Relaxed crystal structures

Fe2(P2O7)Cl2 (P-3), relaxed in r2SCAN+U:
{"group": "P-3", "cell": {"a": 5.201, "c": 12.344}, "sites": [["Fe", "2d", "1/3", "2/3", 0.2227], ["P", "2c", 0, 0, 0.1274], ["O", "1a", 0, 0, 0], ["O", "6g", 0.2529, 0.3, 0.1621], ["Cl", "2d", "1/3", "2/3", 0.3961]]}

FePO4 (I-4), relaxed in r2SCANh:
{"group": "I-4", "cell": {"a": 5.107, "c": 7.625}, "sites": [["Fe", "2a", 0, 0, 0], ["P", "2c", 0, 0.5, 0.25], ["O", "8g", 0.1109, 0.28, 0.136]]}
